Relaxed structures: R-3m KHoS2(0001) on Cmcm InPO4(010)

8 cells of KHoS2(0001) on 3 of InPO4(010), with [1-100] along [001]; the film is strained by −0.1% and −2.1% in the plane and +0.9% along its normal. The learned potential PET-MAD placed the film on the substrate, for up to three pairs of terminations. DFT then relaxed up to 6 Å on each side of the interface, with the rest of the substrate held and the rest of the film rigid, and the same atoms of each slab alone.

The interface (24 Ho, 30 In, 24 K, 120 O, 30 P and 48 S atoms), relaxed in r2SCAN+rVV10:
276
Lattice="0 6.7833 0 -15.9877 0 0 0 0 56" pbc="T T F"
O -12.587 3.789 6.574
O -7.258 3.789 6.574
O -1.929 3.789 6.574
O -12.594 6.385 6.57
O -7.265 6.385 6.57
O -1.935 6.385 6.57
P -13.099 5.087 7.204
P -7.77 5.087 7.204
P -2.44 5.087 7.204
O -14.682 5.084 7.458
O -9.353 5.084 7.458
O -4.024 5.084 7.458
In -10.933 3.429 8.111
In -5.603 3.429 8.111
In -0.274 3.429 8.111
In -10.934 6.747 8.111
In -5.604 6.747 8.111
In -0.275 6.747 8.111
O -14.786 1.693 8.265
O -12.174 1.696 8.317
O -9.457 1.693 8.265
O -6.845 1.696 8.317
O -4.128 1.693 8.265
O -1.515 1.696 8.317
O -12.29 5.09 8.573
O -6.961 5.09 8.573
O -1.632 5.09 8.573
P -13.487 1.695 9.196
P -8.157 1.695 9.196
P -2.828 1.695 9.196
O -13.44 0.417 9.997
O -8.111 0.417 9.997
O -2.782 0.417 9.997
O -13.441 2.973 9.996
O -8.111 2.973 9.996
O -2.782 2.973 9.996
O -15.951 3.777 10.152
O -10.622 3.777 10.152
O -5.292 3.777 10.152
O -15.952 6.397 10.152
O -10.623 6.397 10.152
O -5.294 6.397 10.152
P -15.981 5.087 10.914
P -10.652 5.087 10.914
P -5.323 5.087 10.914
O -14.715 5.088 11.819
O -11.931 5.088 11.819
O -9.386 5.088 11.819
O -6.602 5.088 11.819
O -4.056 5.088 11.819
O -1.273 5.088 11.819
In -13.323 0 12.054
In -7.994 0 12.054
In -2.665 0 12.054
In -13.323 3.392 12.054
In -7.994 3.392 12.054
In -2.665 3.392 12.054
O -14.715 1.696 12.289
O -11.931 1.696 12.289
O -9.386 1.696 12.289
O -6.602 1.696 12.289
O -4.056 1.696 12.289
O -1.273 1.696 12.289
P -10.658 1.696 13.197
P -5.329 1.696 13.197
P 0 1.696 13.197
O -10.658 0.405 13.984
O -5.329 0.405 13.984
O 0 0.405 13.984
O -10.658 2.986 13.984
O -5.329 2.986 13.984
O 0 2.986 13.984
O -13.323 3.797 14.095
O -7.994 3.797 14.095
O -2.665 3.797 14.095
O -13.323 6.378 14.095
O -7.994 6.378 14.095
O -2.665 6.378 14.095
P -13.323 5.088 14.882
P -7.994 5.088 14.882
P -2.665 5.088 14.882
O -14.596 5.088 15.791
O -12.05 5.088 15.791
O -9.267 5.088 15.791
O -6.721 5.088 15.791
O -3.937 5.088 15.791
O -1.392 5.088 15.791
In -10.658 0 16.026
In -5.329 0 16.026
In 0 0 16.026
In -10.658 3.392 16.026
In -5.329 3.392 16.026
In 0 3.392 16.026
O -14.596 1.696 16.261
O -12.05 1.696 16.261
O -9.267 1.696 16.261
O -6.721 1.696 16.261
O -3.937 1.696 16.261
O -1.392 1.696 16.261
P -13.323 1.696 17.17
P -7.994 1.696 17.17
P -2.665 1.696 17.17
O -13.323 0.405 17.957
O -7.994 0.405 17.957
O -2.665 0.405 17.957
O -13.323 2.986 17.957
O -7.994 2.986 17.957
O -2.665 2.986 17.957
O -10.658 3.797 18.067
O -5.329 3.797 18.067
O 0 3.797 18.067
O -10.658 6.378 18.067
O -5.329 6.378 18.067
O 0 6.378 18.067
P -10.658 5.088 18.854
P -5.329 5.088 18.854
P 0 5.088 18.854
O -14.715 5.088 19.763
O -11.931 5.088 19.763
O -9.386 5.088 19.763
O -6.602 5.088 19.763
O -4.056 5.088 19.763
O -1.273 5.088 19.763
In -13.323 0 19.998
In -7.994 0 19.998
In -2.665 0 19.998
In -13.323 3.392 19.998
In -7.994 3.392 19.998
In -2.665 3.392 19.998
O -14.715 1.696 20.233
O -11.931 1.696 20.233
O -9.386 1.696 20.233
O -6.602 1.696 20.233
O -4.056 1.696 20.233
O -1.273 1.696 20.233
P 0 1.648 21.131
P -10.657 1.72 21.133
P -5.327 1.757 21.126
O -15.96 0.278 21.778
O -10.632 3.071 21.816
O -5.324 3.138 21.754
O -10.655 0.474 21.994
O -5.289 0.547 22.031
O -0.007 2.86 22.039
O -13.337 3.726 22.048
O -2.641 6.414 22.043
O -8.069 3.907 22.079
O -2.713 3.852 22.122
O -13.358 6.291 22.132
O -7.965 6.471 22.083
P -13.279 4.969 22.897
P -7.962 5.188 22.887
P -2.61 5.168 22.89
O -11.942 4.987 23.735
O -1.274 5.116 23.732
O -6.624 5.155 23.732
In -10.385 3.405 23.826
In -5.124 3.54 23.757
In -15.742 6.684 23.776
O -6.706 2.15 23.949
O -14.523 4.923 23.9
O -9.206 5.213 23.891
O -3.853 5.246 23.889
In -10.887 0.111 24.05
O -12.01 2.046 24.009
In -5.496 0.234 24.08
O -1.384 1.248 24.071
In -0.168 3.199 24.101
O -14.561 1.581 24.459
O -9.201 1.642 24.463
O -3.905 1.861 24.498
P -7.733 1.843 25.135
P -13.086 1.724 25.154
P -2.436 1.66 25.191
O -12.6 0.296 25.512
O -1.866 3.064 25.537
O -7.152 0.479 25.596
O -13.161 2.823 26.136
O -7.812 2.98 26.081
O -2.604 0.624 26.24
K -12.979 4.968 27.713
K -1.418 5.02 27.736
K -4.944 0.7 27.808
K -8.559 4.849 27.787
S -15.025 6.109 29.802
S -10.937 6.095 29.819
S -8.955 2.741 29.932
S -12.977 2.75 29.891
S -1.029 2.766 29.885
S -6.917 6.157 29.948
S -4.99 2.749 29.981
S -3.061 6.16 29.959
Ho -12.981 0.462 31.261
Ho -8.986 0.469 31.331
Ho -0.99 0.487 31.315
Ho -14.986 3.846 31.316
Ho -10.981 3.839 31.337
Ho -6.983 3.858 31.398
Ho -2.99 3.862 31.387
Ho -4.99 0.49 31.497
S -14.966 1.569 32.832
S -11.004 1.558 32.846
S -12.988 4.993 32.838
S -7.019 1.593 32.928
S -2.952 1.598 32.92
S -9.001 4.991 32.885
S -4.987 4.975 32.941
S -0.971 5 32.869
K -12.982 2.699 35.041
K -8.985 2.699 35.041
K -4.988 2.699 35.041
K -0.991 2.699 35.041
K -14.98 6.091 35.041
K -10.983 6.091 35.041
K -6.986 6.091 35.041
K -2.989 6.091 35.041
S -12.982 0.445 37.215
S -8.985 0.445 37.215
S -4.988 0.445 37.215
S -0.991 0.445 37.215
S -14.98 3.836 37.215
S -10.983 3.836 37.215
S -6.986 3.836 37.215
S -2.989 3.836 37.215
Ho -14.98 1.568 38.708
Ho -10.983 1.568 38.708
Ho -6.986 1.568 38.708
Ho -2.989 1.568 38.708
Ho -12.982 4.96 38.708
Ho -8.985 4.96 38.708
Ho -4.988 4.96 38.708
Ho -0.991 4.96 38.708
S -12.982 2.692 40.202
S -8.985 2.692 40.202
S -4.988 2.692 40.202
S -0.991 2.692 40.202
S -14.98 6.084 40.202
S -10.983 6.084 40.202
S -6.986 6.084 40.202
S -2.989 6.084 40.202
K -12.982 0.438 42.375
K -8.985 0.438 42.375
K -4.988 0.438 42.375
K -0.991 0.438 42.375
K -14.98 3.83 42.375
K -10.983 3.83 42.375
K -6.986 3.83 42.375
K -2.989 3.83 42.375
S -14.981 1.57 44.517
S -10.984 1.57 44.517
S -6.987 1.57 44.517
S -2.99 1.57 44.517
S -12.983 4.935 44.52
S -8.986 4.935 44.52
S -4.989 4.935 44.52
S -0.992 4.935 44.52
Ho -12.985 2.657 46.049
Ho -8.988 2.657 46.049
Ho -4.991 2.657 46.049
Ho -0.994 2.657 46.049
Ho -14.984 6.083 46.022
Ho -10.987 6.083 46.022
Ho -6.99 6.083 46.022
Ho -2.994 6.083 46.022
S -12.982 0.407 47.532
S -8.985 0.407 47.532
S -4.988 0.407 47.532
S -0.991 0.407 47.532
S -14.981 3.798 47.558
S -10.984 3.798 47.558
S -6.987 3.798 47.558
S -2.991 3.798 47.558
K -12.982 4.932 49.425
K -8.985 4.932 49.425
K -4.988 4.932 49.425
K -0.991 4.932 49.425

The strained slab of R-3m KHoS2(0001) alone (24 Ho, 24 K and 48 S atoms), relaxed in r2SCAN+rVV10:
96
Lattice="0 6.7833 0 -15.9877 0 0 0 0 34.56" pbc="T T F"
K -4.978 0.568 6.567
K -12.972 4.998 6.649
K -8.872 4.983 6.664
K -1.086 4.98 6.663
S -12.972 2.723 8.495
S -8.962 2.718 8.499
S -4.978 2.731 8.535
S -0.994 2.718 8.5
S -14.991 6.12 8.469
S -10.954 6.121 8.469
S -3.025 6.15 8.513
S -6.931 6.15 8.513
Ho -12.972 0.474 9.965
Ho -8.97 0.477 9.983
Ho -0.986 0.477 9.983
Ho -14.973 3.828 9.987
Ho -10.971 3.828 9.987
Ho -6.968 3.841 9.98
Ho -2.988 3.841 9.98
Ho -4.978 0.482 10.106
S -14.967 1.565 11.478
S -10.978 1.566 11.478
S -6.997 1.59 11.518
S -2.961 1.589 11.518
S -12.972 4.98 11.468
S -8.974 4.98 11.474
S -4.979 4.964 11.512
S -0.983 4.98 11.475
K -12.973 2.695 13.66
K -8.976 2.695 13.66
K -4.979 2.695 13.66
K -0.982 2.695 13.66
K -14.971 6.086 13.66
K -10.974 6.086 13.66
K -6.977 6.086 13.66
K -2.981 6.086 13.66
S -12.973 0.44 15.834
S -8.976 0.44 15.834
S -4.979 0.44 15.834
S -0.982 0.44 15.834
S -14.971 3.832 15.834
S -10.974 3.832 15.834
S -6.977 3.832 15.834
S -2.981 3.832 15.834
Ho -14.971 1.564 17.328
Ho -10.974 1.564 17.328
Ho -6.977 1.564 17.328
Ho -2.98 1.564 17.328
Ho -12.973 4.955 17.328
Ho -8.976 4.955 17.328
Ho -4.979 4.955 17.328
Ho -0.982 4.955 17.328
S -12.973 2.688 18.821
S -8.976 2.688 18.821
S -4.979 2.688 18.821
S -0.982 2.688 18.821
S -14.971 6.079 18.821
S -10.974 6.079 18.821
S -6.977 6.079 18.821
S -2.98 6.079 18.821
K -12.973 0.433 20.995
K -8.976 0.433 20.995
K -4.979 0.433 20.995
K -0.982 0.433 20.995
K -14.971 3.825 20.995
K -10.974 3.825 20.995
K -6.977 3.825 20.995
K -2.981 3.825 20.995
S -14.972 1.566 23.136
S -10.976 1.566 23.136
S -6.979 1.566 23.136
S -2.982 1.566 23.136
S -12.974 4.93 23.14
S -8.977 4.93 23.14
S -4.98 4.93 23.14
S -0.983 4.93 23.14
Ho -14.975 6.078 24.642
Ho -10.979 6.078 24.642
Ho -6.982 6.078 24.642
Ho -2.985 6.078 24.642
Ho -12.976 2.653 24.669
Ho -8.979 2.653 24.669
Ho -4.982 2.653 24.669
Ho -0.986 2.653 24.669
S -12.973 0.402 26.152
S -8.976 0.402 26.152
S -4.98 0.402 26.152
S -0.983 0.402 26.152
S -14.972 3.793 26.177
S -10.976 3.793 26.177
S -6.979 3.793 26.177
S -2.982 3.793 26.177
K -12.973 4.928 28.045
K -8.977 4.928 28.045
K -4.98 4.928 28.045
K -0.983 4.928 28.045
